Relaxed structures from a DFT study of interstitial He at the prismatic stacking fault on (11-20) in AlN (P63mc)

They can include metastable forms and reference structures, such as a clean host or a free molecule. Learned potentials proposed many of the starting structures, and made any amorphous part.

A guest at one site (Al120HeN120), relaxed in r2SCAN:
241
Lattice="9.9579 0 0 0 10.7633 0 -2.4895 0 23.4933" pbc="T T T"
Al 0.008 0.895 0.723
N 3.087 0.895 0.724
Al 4.99 0.896 0.722
N 8.069 0.896 0.723
N 0.591 4.487 0.724
Al 2.49 4.489 0.729
N 5.585 4.493 0.738
Al 7.485 4.488 0.725
Al 0.008 6.281 0.721
N 3.087 6.281 0.724
Al 4.987 6.283 0.726
N 8.067 6.282 0.721
N 0.599 9.865 0.72
Al 2.499 9.865 0.721
N 5.577 9.864 0.721
Al 7.477 9.866 0.721
N 0.599 1.794 2.275
Al 2.499 1.795 2.276
N 5.577 1.795 2.277
Al 7.477 1.794 2.275
Al 0.008 3.587 2.277
N 3.087 3.59 2.279
Al 4.987 3.588 2.282
N 8.067 3.588 2.278
N 0.598 7.177 2.275
Al 2.498 7.178 2.276
N 5.578 7.178 2.278
Al 7.477 7.178 2.275
Al 0.009 8.97 2.274
N 3.088 8.971 2.276
Al 4.988 8.971 2.276
N 8.067 8.971 2.275
Al 0.009 0.897 3.828
N 3.088 0.899 3.829
Al 4.988 0.897 3.829
N 8.067 0.899 3.828
N 0.598 4.485 3.829
Al 2.498 4.487 3.831
N 5.578 4.486 3.832
Al 7.477 4.487 3.829
Al 0.009 6.279 3.828
N 3.088 6.281 3.829
Al 4.988 6.279 3.829
N 8.067 6.281 3.827
N 0.598 9.867 3.827
Al 2.498 9.869 3.828
N 5.578 9.867 3.828
Al 7.477 9.869 3.828
N 0.598 1.793 5.382
Al 2.498 1.798 5.381
N 5.577 1.793 5.383
Al 7.478 1.798 5.381
Al 0.009 3.586 5.381
N 3.088 3.592 5.384
Al 4.988 3.586 5.383
N 8.067 3.591 5.383
N 0.598 7.174 5.382
Al 2.498 7.18 5.381
N 5.577 7.175 5.383
Al 7.478 7.179 5.381
Al 0.009 8.968 5.38
N 3.088 8.973 5.382
Al 4.988 8.968 5.381
N 8.067 8.973 5.382
Al 0.007 0.888 6.931
N 3.088 0.906 6.934
Al 4.986 0.888 6.932
N 8.067 0.906 6.934
N 0.598 4.478 6.934
Al 2.497 4.496 6.932
N 5.577 4.479 6.935
Al 7.476 4.496 6.931
Al 0.007 6.27 6.931
N 3.088 6.288 6.934
Al 4.986 6.27 6.931
N 8.067 6.288 6.934
N 0.598 9.86 6.933
Al 2.497 9.878 6.931
N 5.577 9.86 6.934
Al 7.476 9.878 6.931
N 0.606 1.787 8.483
Al 2.498 1.817 8.489
N 5.585 1.786 8.483
Al 7.477 1.817 8.489
Al 0.009 3.567 8.489
N 3.096 3.598 8.483
Al 4.988 3.567 8.49
N 8.075 3.598 8.483
N 0.606 7.168 8.482
Al 2.498 7.199 8.489
N 5.585 7.168 8.483
Al 7.477 7.199 8.489
Al 0.009 8.949 8.489
Al 4.988 8.949 8.489
N 3.096 8.98 8.483
N 8.075 8.98 8.483
Al 0.016 0.895 10.008
Al 4.995 0.895 10.008
N 3.099 0.961 10.009
N 8.078 0.961 10.009
N 0.609 4.424 10.008
N 5.588 4.423 10.009
Al 2.505 4.49 10.008
Al 7.484 4.49 10.008
Al 0.016 6.277 10.008
N 3.099 6.343 10.009
Al 4.995 6.277 10.008
N 8.078 6.343 10.009
N 0.609 9.804 10.009
N 5.588 9.804 10.009
Al 2.505 9.871 10.008
Al 7.484 9.871 10.008
Al 2.505 0.895 11.812
Al 7.484 0.895 11.812
N 0.609 0.961 11.811
N 5.588 0.961 11.811
N 3.099 4.423 11.81
N 8.078 4.423 11.811
Al 0.015 4.49 11.811
Al 4.995 4.489 11.812
N 0.609 6.343 11.811
Al 2.505 6.277 11.811
N 5.588 6.343 11.811
Al 7.484 6.277 11.812
N 3.099 9.805 11.811
N 8.078 9.804 11.811
Al 0.016 9.871 11.812
Al 4.995 9.871 11.812
Al 0.009 1.817 13.33
N 3.096 1.786 13.336
Al 4.988 1.817 13.331
N 8.075 1.786 13.337
N 0.606 3.598 13.335
Al 2.498 3.567 13.329
N 5.585 3.598 13.336
Al 7.477 3.567 13.33
Al 0.009 7.199 13.331
N 3.096 7.169 13.337
Al 4.988 7.199 13.331
N 8.075 7.168 13.338
Al 2.498 8.949 13.331
Al 7.477 8.949 13.332
N 0.606 8.98 13.337
N 5.585 8.979 13.338
N 0.598 0.906 14.885
Al 2.497 0.888 14.888
N 5.577 0.906 14.886
Al 7.476 0.888 14.89
Al 0.007 4.496 14.887
N 3.088 4.479 14.882
Al 4.986 4.496 14.888
N 8.067 4.478 14.886
N 0.598 6.288 14.886
Al 2.497 6.27 14.888
N 5.577 6.287 14.887
Al 7.476 6.27 14.89
Al 0.007 9.878 14.889
N 3.088 9.86 14.886
Al 4.987 9.877 14.89
N 8.067 9.86 14.887
Al 0.01 1.797 16.439
N 3.087 1.792 16.437
Al 4.988 1.796 16.44
N 8.067 1.792 16.439
N 0.598 3.592 16.435
Al 2.498 3.586 16.432
N 5.578 3.59 16.436
Al 7.477 3.585 16.438
Al 0.009 7.18 16.438
N 3.088 7.176 16.436
Al 4.988 7.18 16.44
N 8.067 7.174 16.439
N 0.598 8.973 16.438
Al 2.498 8.969 16.439
N 5.578 8.973 16.439
Al 7.478 8.968 16.441
N 0.598 0.896 17.99
Al 2.5 0.895 17.993
N 5.58 0.897 17.992
Al 7.476 0.895 17.992
N -1.898 4.486 17.991
Al 0.001 4.49 17.986
N 3.096 4.492 17.977
Al 4.996 4.488 17.99
N 0.598 6.282 17.991
Al 2.498 6.283 17.989
N 5.578 6.283 17.994
Al 7.476 6.28 17.993
N -1.89 9.864 17.995
Al 0.009 9.866 17.994
N 3.087 9.863 17.994
Al 4.988 9.867 17.994
N -1.897 1.792 19.548
Al -0.002 1.788 19.539
N 3.096 1.787 19.539
Al 4.989 1.792 19.546
N 0.589 3.6 19.529
Al 2.516 3.605 19.518
N 5.575 3.59 19.547
Al 7.476 3.589 19.547
N -1.891 7.174 19.548
Al 0.009 7.174 19.547
N 3.087 7.172 19.546
Al 4.988 7.175 19.549
N 0.598 8.967 19.547
Al 2.498 8.963 19.546
N 5.578 8.969 19.547
Al 7.477 8.967 19.548
N 0.589 0.874 21.104
Al 2.515 0.86 21.104
N 5.575 0.895 21.104
Al 7.476 0.894 21.104
He 1.725 2.691 21.104
N -1.897 4.485 21.104
Al -0.002 4.496 21.104
N 3.096 4.495 21.104
Al 4.989 4.489 21.104
N 0.598 6.283 21.104
Al 2.501 6.279 21.104
N 5.579 6.283 21.104
Al 7.476 6.282 21.104
N 3.096 9.846 21.104
N -1.898 9.861 21.104
Al 0.001 9.856 21.104
Al 4.996 9.86 21.104
N -1.897 1.793 22.66
Al -0.002 1.788 22.669
N 3.096 1.787 22.669
Al 4.989 1.792 22.662
N 0.589 3.6 22.679
Al 2.516 3.606 22.69
N 5.575 3.589 22.661
Al 7.476 3.589 22.661
N -1.891 7.174 22.66
Al 0.009 7.174 22.661
N 3.087 7.173 22.662
Al 4.988 7.175 22.66
N 0.598 8.967 22.66
Al 2.498 8.963 22.663
N 5.578 8.968 22.661
Al 7.477 8.967 22.661

A guest at one site (Al120HeN120), relaxed in r2SCAN:
241
Lattice="9.9579 0 0 0 10.7633 0 -2.4895 0 23.4933" pbc="T T T"
Al 0.008 0.895 0.721
N 3.087 0.895 0.721
Al 4.987 0.892 0.723
N 8.067 0.896 0.721
N 0.592 4.484 0.72
Al 2.487 4.479 0.729
N 5.585 4.479 0.729
Al 7.478 4.483 0.722
Al 0.007 6.28 0.721
N 3.078 6.291 0.739
N 8.064 6.281 0.721
N 0.599 9.865 0.72
Al 2.498 9.866 0.721
N 5.577 9.864 0.722
Al 7.477 9.867 0.72
Al 5.005 6.297 0.75
N 0.599 1.793 2.273
Al 2.499 1.793 2.274
N 5.576 1.792 2.274
Al 7.477 1.795 2.274
Al 0.008 3.587 2.276
N 3.087 3.587 2.278
Al 4.99 3.587 2.275
N 8.069 3.587 2.277
N 0.591 7.178 2.278
Al 2.49 7.181 2.282
N 5.585 7.185 2.291
Al 7.485 7.179 2.278
Al 0.008 8.972 2.275
N 3.087 8.973 2.278
Al 4.987 8.975 2.279
N 8.067 8.974 2.275
Al 0.009 0.898 3.828
N 3.088 0.9 3.829
Al 4.987 0.898 3.829
N 8.067 0.9 3.828
N 0.599 4.485 3.828
Al 2.499 4.487 3.83
N 5.576 4.486 3.83
Al 7.477 4.486 3.828
Al 0.008 6.278 3.83
N 3.087 6.282 3.832
Al 4.987 6.279 3.836
N 8.067 6.28 3.831
N 0.598 9.868 3.828
Al 2.498 9.87 3.83
N 5.577 9.869 3.831
Al 7.477 9.87 3.828
N 0.598 1.793 5.382
Al 2.498 1.799 5.381
N 5.577 1.794 5.383
Al 7.477 1.798 5.381
Al 0.009 3.587 5.381
N 3.088 3.592 5.384
Al 4.988 3.587 5.383
N 8.067 3.592 5.383
N 0.598 7.175 5.384
Al 2.498 7.18 5.384
N 5.577 7.176 5.387
Al 7.477 7.18 5.383
Al 0.009 8.969 5.381
N 3.087 8.974 5.384
Al 4.988 8.969 5.383
N 8.066 8.974 5.382
Al 0.007 0.889 6.931
N 3.087 0.907 6.934
Al 4.986 0.889 6.932
N 8.066 0.907 6.934
N 0.598 4.479 6.934
Al 2.496 4.497 6.932
N 5.577 4.479 6.935
Al 7.476 4.496 6.932
Al 0.007 6.271 6.932
N 3.087 6.288 6.936
Al 4.986 6.271 6.934
N 8.067 6.288 6.935
N 0.598 9.861 6.934
Al 2.496 9.879 6.932
N 5.577 9.861 6.935
Al 7.475 9.878 6.932
N 0.606 1.787 8.483
Al 2.498 1.818 8.49
N 5.585 1.787 8.484
Al 7.477 1.818 8.49
Al 0.009 3.568 8.49
N 3.095 3.598 8.484
Al 4.988 3.568 8.49
N 8.074 3.598 8.484
N 0.606 7.169 8.484
Al 2.498 7.2 8.491
N 5.585 7.169 8.485
Al 7.477 7.199 8.49
Al 0.009 8.95 8.49
Al 4.988 8.95 8.49
N 3.095 8.98 8.484
N 8.074 8.98 8.484
Al 0.015 0.896 10.009
Al 4.994 0.896 10.009
N 3.098 0.962 10.01
N 8.077 0.962 10.01
N 0.609 4.424 10.01
N 5.588 4.424 10.01
Al 2.505 4.49 10.009
Al 7.484 4.49 10.009
Al 0.015 6.277 10.009
N 3.098 6.344 10.01
Al 4.994 6.277 10.01
N 8.077 6.343 10.01
N 0.609 9.806 10.01
N 5.588 9.806 10.01
Al 2.505 9.872 10.009
Al 7.484 9.872 10.009
Al 2.505 0.896 11.813
Al 7.484 0.896 11.813
N 0.609 0.962 11.812
N 5.588 0.962 11.812
N 3.098 4.424 11.812
N 8.077 4.423 11.812
Al 0.015 4.49 11.813
Al 4.994 4.49 11.813
N 0.609 6.344 11.811
Al 2.505 6.277 11.812
N 5.588 6.343 11.812
Al 7.484 6.277 11.813
N 3.098 9.806 11.812
N 8.077 9.806 11.812
Al 0.015 9.872 11.813
Al 4.994 9.872 11.813
Al 0.009 1.818 13.332
N 3.095 1.787 13.338
Al 4.988 1.817 13.332
N 8.074 1.787 13.338
N 0.606 3.598 13.338
Al 2.498 3.568 13.331
N 5.585 3.598 13.338
Al 7.477 3.568 13.332
Al 0.008 7.199 13.331
N 3.096 7.169 13.337
Al 4.988 7.199 13.331
N 8.074 7.169 13.338
Al 2.498 8.95 13.331
Al 7.477 8.95 13.332
N 0.606 8.98 13.338
N 5.585 8.98 13.338
N 0.598 0.907 14.887
Al 2.497 0.889 14.89
N 5.577 0.907 14.888
Al 7.475 0.889 14.89
Al 0.007 4.497 14.889
N 3.087 4.479 14.886
Al 4.986 4.496 14.89
N 8.066 4.479 14.887
N 0.598 6.288 14.885
Al 2.496 6.271 14.887
N 5.577 6.288 14.886
Al 7.475 6.271 14.889
Al 0.007 9.878 14.889
N 3.088 9.861 14.886
Al 4.986 9.878 14.89
N 8.066 9.861 14.887
Al 0.009 1.799 16.44
N 3.088 1.794 16.439
Al 4.988 1.798 16.441
N 8.066 1.793 16.44
N 0.598 3.592 16.438
Al 2.498 3.587 16.439
N 5.577 3.592 16.439
Al 7.477 3.587 16.441
Al 0.008 7.18 16.438
N 3.088 7.175 16.435
Al 4.988 7.18 16.439
N 8.066 7.175 16.438
N 0.598 8.974 16.438
Al 2.498 8.969 16.439
N 5.577 8.974 16.439
Al 7.477 8.969 16.44
N 0.598 0.9 17.993
Al 2.498 0.898 17.992
N 5.577 0.9 17.994
Al 7.477 0.898 17.994
N -1.891 4.485 17.994
Al 0.009 4.487 17.992
N 3.087 4.486 17.992
Al 4.987 4.486 17.993
N 0.598 6.282 17.989
Al 2.497 6.279 17.986
N 5.577 6.28 17.991
Al 7.476 6.278 17.991
N -1.892 9.868 17.993
Al 0.008 9.87 17.992
N 3.088 9.869 17.991
Al 4.987 9.87 17.993
N -1.891 1.793 19.548
Al 0.009 1.793 19.548
N 3.087 1.792 19.547
Al 4.987 1.795 19.548
N 0.598 3.587 19.543
Al 2.5 3.587 19.546
N 5.579 3.587 19.545
Al 7.476 3.587 19.546
N -1.899 7.178 19.544
Al 0.001 7.181 19.54
N 3.096 7.185 19.53
Al 4.995 7.179 19.543
N 0.598 8.973 19.544
Al 2.497 8.975 19.543
N 5.577 8.974 19.547
Al 7.476 8.972 19.547
N 0.598 0.895 21.101
Al 2.497 0.892 21.099
N 5.577 0.896 21.1
Al 7.476 0.895 21.101
N -1.897 4.484 21.102
Al -0.002 4.479 21.093
N 3.095 4.479 21.093
Al 4.989 4.483 21.099
N 0.588 6.291 21.083
Al 2.515 6.297 21.071
N 5.575 6.281 21.101
Al 7.475 6.28 21.1
N -1.891 9.865 21.102
Al 0.009 9.866 21.1
N 3.087 9.864 21.1
Al 4.987 9.867 21.102
N -1.899 1.789 22.657
Al 0.001 1.784 22.657
N 3.096 1.774 22.657
Al 4.995 1.789 22.657
N 0.588 3.565 22.657
Al 2.515 3.552 22.657
N 5.575 3.586 22.657
Al 7.475 3.585 22.657
He 1.724 5.382 22.657
N -1.898 7.177 22.657
Al -0.002 7.187 22.657
N 3.096 7.187 22.657
Al 4.989 7.18 22.657
N 0.598 8.975 22.657
Al 2.5 8.971 22.657
N 5.579 8.975 22.657
Al 7.476 8.973 22.657
